Relaxed structures from a DFT study of SiF adsorbed on Mo(110) precovered with 14.3 Si per nm²

They can include metastable forms and reference structures, such as a clean host or a free molecule. Learned potentials proposed many of the starting structures, and made any amorphous part.

A slab (FMo64Si17), relaxed in rev-vdW-DF2 with the first 32 atoms held:
82
Lattice="10.9074 0 0 -3.6358 10.2836 0 0 0 25" pbc="T T F"
Mo 0 0 6
Mo 2.727 0 6
Mo 5.454 0 6
Mo 8.181 0 6
Mo -0.909 2.571 6
Mo 1.818 2.571 6
Mo 4.545 2.571 6
Mo 7.272 2.571 6
Mo -1.818 5.142 6
Mo 0.909 5.142 6
Mo 3.636 5.142 6
Mo 6.363 5.142 6
Mo -2.727 7.713 6
Mo 0 7.713 6
Mo 2.727 7.713 6
Mo 5.454 7.713 6
Mo 0.909 1.285 8.226
Mo 3.636 1.285 8.226
Mo 6.363 1.285 8.226
Mo 9.089 1.285 8.226
Mo 0 3.856 8.226
Mo 2.727 3.856 8.226
Mo 5.454 3.856 8.226
Mo 8.181 3.856 8.226
Mo -0.909 6.427 8.226
Mo 1.818 6.427 8.226
Mo 4.545 6.427 8.226
Mo 7.272 6.427 8.226
Mo -1.818 8.998 8.226
Mo 0.909 8.998 8.226
Mo 3.636 8.998 8.226
Mo 6.363 8.998 8.226
Mo -0.006 0.027 10.441
Mo -1.802 5.142 10.437
Mo 3.641 5.145 10.434
Mo 6.356 5.137 10.421
Mo -2.72 7.697 10.434
Mo 0.005 7.694 10.44
Mo 2.732 7.725 10.431
Mo 5.452 7.717 10.414
Mo 2.731 0.013 10.475
Mo 5.448 0.006 10.478
Mo 8.17 0.013 10.474
Mo 1.809 2.565 10.479
Mo 4.537 2.568 10.491
Mo 7.268 2.557 10.452
Mo 9.997 2.563 10.476
Mo 0.911 5.136 10.451
Mo 2.71 3.892 12.648
Mo 8.143 3.868 12.587
Mo 1.836 6.441 12.624
Mo 7.29 6.434 12.617
Mo 0.902 8.945 12.646
Mo -1.799 8.986 12.591
Mo 6.386 9.004 12.566
Mo 0.926 1.283 12.726
Mo 6.338 1.272 12.7
Mo -0.037 3.854 12.706
Mo 5.444 3.887 12.677
Mo -0.942 6.417 12.741
Mo 4.61 6.455 12.66
Mo 3.644 8.971 12.683
Mo 3.639 1.29 12.818
Mo 9.099 1.278 12.794
Si 7.495 2.617 14.732
Si 3.879 5.004 14.667
Si 1.125 5.151 14.723
Si 6.249 7.566 14.684
Si 1.647 10.267 14.712
Si 1.987 2.712 14.772
Si 9.346 4.339 14.824
Si -1.685 10.266 14.83
Si 7.768 0.12 14.853
Si -0.363 2.259 14.934
Si 5.09 2.801 14.894
Si 1.494 7.731 14.912
Si -0.833 8.023 14.854
Si 6.724 10.133 14.856
Si 8.379 6.453 15.034
Si 3.911 7.482 14.976
Si 3.616 1.278 15.96
F 3.616 1.247 17.576

A slab (FMo64Si17), relaxed in rev-vdW-DF2 with the first 32 atoms held:
82
Lattice="10.9074 0 0 -3.6358 10.2836 0 0 0 25" pbc="T T F"
Mo 0 0 6
Mo 2.727 0 6
Mo 5.454 0 6
Mo 8.181 0 6
Mo -0.909 2.571 6
Mo 1.818 2.571 6
Mo 4.545 2.571 6
Mo 7.272 2.571 6
Mo -1.818 5.142 6
Mo 0.909 5.142 6
Mo 3.636 5.142 6
Mo 6.363 5.142 6
Mo -2.727 7.713 6
Mo 0 7.713 6
Mo 2.727 7.713 6
Mo 5.454 7.713 6
Mo 0.909 1.285 8.226
Mo 3.636 1.285 8.226
Mo 6.363 1.285 8.226
Mo 9.089 1.285 8.226
Mo 0 3.856 8.226
Mo 2.727 3.856 8.226
Mo 5.454 3.856 8.226
Mo 8.181 3.856 8.226
Mo -0.909 6.427 8.226
Mo 1.818 6.427 8.226
Mo 4.545 6.427 8.226
Mo 7.272 6.427 8.226
Mo -1.818 8.998 8.226
Mo 0.909 8.998 8.226
Mo 3.636 8.998 8.226
Mo 6.363 8.998 8.226
Mo 8.167 0.003 10.446
Mo -0.896 2.57 10.427
Mo -1.811 5.135 10.411
Mo 3.635 5.139 10.448
Mo 6.356 5.137 10.427
Mo 5.451 7.724 10.434
Mo 8.171 7.703 10.445
Mo 2.721 0.004 10.479
Mo 5.448 0.006 10.473
Mo 1.839 2.552 10.47
Mo 4.552 2.564 10.495
Mo 7.265 2.585 10.452
Mo 0.923 5.136 10.455
Mo 0.015 7.71 10.455
Mo 2.726 7.707 10.463
Mo 7.267 10.281 10.45
Mo 9.102 1.309 12.612
Mo 0.006 3.826 12.644
Mo 8.192 3.901 12.639
Mo -0.909 6.401 12.606
Mo 4.583 6.447 12.614
Mo 7.294 6.44 12.619
Mo 0.895 9.001 12.632
Mo 0.874 1.254 12.675
Mo 6.396 1.272 12.685
Mo 2.712 3.866 12.652
Mo 5.428 3.894 12.716
Mo -1.813 8.993 12.677
Mo 3.623 8.953 12.716
Mo 6.371 8.991 12.683
Mo 3.635 1.311 12.837
Mo 1.814 6.434 12.76
Si 8.269 0.08 14.63
Si 6.984 2.969 14.591
Si 5.181 0.215 14.739
Si 3.63 5.314 14.681
Si -0.295 7.679 14.732
Si 1.875 2.505 14.755
Si 1.127 4.89 14.802
Si 8.7 6.135 14.824
Si -0.521 1.622 14.882
Si 4.34 2.996 14.886
Si -1.36 3.919 14.888
Si 6.802 7.574 14.945
Si 4.432 7.665 14.929
Si 2.051 8.101 14.872
Si -3.22 9.738 14.898
Si -0.868 10.081 14.905
Si 6.794 1.205 16.086
F 6.856 1.254 17.695

A slab (FMo64Si17), relaxed in rev-vdW-DF2 with the first 32 atoms held:
82
Lattice="10.9074 0 0 -3.6358 10.2836 0 0 0 25" pbc="T T F"
Mo 0 0 6
Mo 2.727 0 6
Mo 5.454 0 6
Mo 8.181 0 6
Mo -0.909 2.571 6
Mo 1.818 2.571 6
Mo 4.545 2.571 6
Mo 7.272 2.571 6
Mo -1.818 5.142 6
Mo 0.909 5.142 6
Mo 3.636 5.142 6
Mo 6.363 5.142 6
Mo -2.727 7.713 6
Mo 0 7.713 6
Mo 2.727 7.713 6
Mo 5.454 7.713 6
Mo 0.909 1.285 8.226
Mo 3.636 1.285 8.226
Mo 6.363 1.285 8.226
Mo 9.089 1.285 8.226
Mo 0 3.856 8.226
Mo 2.727 3.856 8.226
Mo 5.454 3.856 8.226
Mo 8.181 3.856 8.226
Mo -0.909 6.427 8.226
Mo 1.818 6.427 8.226
Mo 4.545 6.427 8.226
Mo 7.272 6.427 8.226
Mo -1.818 8.998 8.226
Mo 0.909 8.998 8.226
Mo 3.636 8.998 8.226
Mo 6.363 8.998 8.226
Mo -0.007 0.019 10.439
Mo 8.166 0.007 10.448
Mo -1.793 5.143 10.446
Mo 3.647 5.136 10.446
Mo 6.355 5.134 10.428
Mo 2.73 7.716 10.431
Mo 5.448 7.709 10.409
Mo 8.184 7.7 10.442
Mo 2.721 0.004 10.473
Mo 5.436 0.007 10.463
Mo -0.902 2.57 10.46
Mo 1.828 2.561 10.476
Mo 4.547 2.569 10.489
Mo 7.268 2.568 10.451
Mo 0.912 5.136 10.457
Mo -0.001 7.701 10.456
Mo 8.159 3.87 12.591
Mo 1.846 6.42 12.629
Mo 7.301 6.432 12.598
Mo -1.816 9.001 12.647
Mo 0.905 8.958 12.638
Mo 6.366 8.998 12.579
Mo 0.901 1.275 12.713
Mo 6.374 1.265 12.682
Mo 9.108 1.289 12.727
Mo -0.001 3.835 12.704
Mo 2.704 3.881 12.672
Mo 5.408 3.903 12.727
Mo 4.608 6.494 12.688
Mo 3.628 8.968 12.652
Mo 3.622 1.316 12.784
Mo -0.926 6.417 12.751
Si 7.012 2.982 14.583
Si 8.049 0.023 14.673
Si 5.034 0.172 14.667
Si 3.696 5.239 14.692
Si 6.328 7.514 14.694
Si 7.207 10.008 14.744
Si 1.831 2.646 14.85
Si -1.516 4.348 14.809
Si 1.134 5.125 14.766
Si 2.393 0.149 14.886
Si -0.564 2.108 14.894
Si 4.363 2.878 14.851
Si 1.548 7.756 14.868
Si -0.768 8.083 14.906
Si 8.469 6.494 15.018
Si 3.992 7.737 15.003
Si 6.576 1.235 16.057
F 6.542 1.268 17.667

A slab (FMo64Si17), relaxed in rev-vdW-DF2 with the first 32 atoms held:
82
Lattice="10.9074 0 0 -3.6358 10.2836 0 0 0 25" pbc="T T F"
Mo 0 0 6
Mo 2.727 0 6
Mo 5.454 0 6
Mo 8.181 0 6
Mo -0.909 2.571 6
Mo 1.818 2.571 6
Mo 4.545 2.571 6
Mo 7.272 2.571 6
Mo -1.818 5.142 6
Mo 0.909 5.142 6
Mo 3.636 5.142 6
Mo 6.363 5.142 6
Mo -2.727 7.713 6
Mo 0 7.713 6
Mo 2.727 7.713 6
Mo 5.454 7.713 6
Mo 0.909 1.285 8.226
Mo 3.636 1.285 8.226
Mo 6.363 1.285 8.226
Mo 9.089 1.285 8.226
Mo 0 3.856 8.226
Mo 2.727 3.856 8.226
Mo 5.454 3.856 8.226
Mo 8.181 3.856 8.226
Mo -0.909 6.427 8.226
Mo 1.818 6.427 8.226
Mo 4.545 6.427 8.226
Mo 7.272 6.427 8.226
Mo -1.818 8.998 8.226
Mo 0.909 8.998 8.226
Mo 3.636 8.998 8.226
Mo 6.363 8.998 8.226
Mo -0.005 0.02 10.446
Mo 7.268 2.568 10.445
Mo -1.797 5.147 10.434
Mo 3.646 5.146 10.449
Mo 6.356 5.132 10.425
Mo 2.722 7.722 10.434
Mo 5.447 7.715 10.408
Mo 8.178 7.698 10.44
Mo 2.731 0.001 10.479
Mo 5.433 0.007 10.465
Mo 8.174 0.013 10.451
Mo 1.821 2.564 10.473
Mo 4.537 2.575 10.501
Mo 9.992 2.568 10.469
Mo 0.917 5.132 10.454
Mo -0.001 7.698 10.45
Mo 6.375 1.27 12.63
Mo 8.15 3.888 12.577
Mo 1.838 6.439 12.648
Mo 7.29 6.434 12.614
Mo 4.615 6.473 12.64
Mo -1.832 8.995 12.646
Mo 6.346 8.998 12.575
Mo 0.907 1.274 12.662
Mo -0.028 3.828 12.712
Mo 2.706 3.873 12.678
Mo 5.456 3.854 12.738
Mo -0.924 6.416 12.725
Mo 0.888 8.948 12.661
Mo 3.617 8.993 12.653
Mo 3.635 1.282 12.834
Mo 9.103 1.29 12.785
Si 3.823 5.187 14.572
Si 7.494 2.651 14.684
Si 1.005 5.204 14.724
Si 6.382 7.62 14.741
Si 7.141 10.066 14.726
Si 1.755 10.257 14.719
Si 7.889 0.096 14.806
Si 5.131 2.375 14.83
Si 1.909 2.596 14.754
Si 9.36 4.326 14.838
Si 2.327 0.089 14.856
Si 4.017 7.699 14.933
Si 1.568 7.757 14.941
Si -0.751 8.054 14.891
Si -0.411 2.169 14.953
Si 8.463 6.484 15.011
Si 3.533 3.529 16.182
F 3.552 3.677 17.785
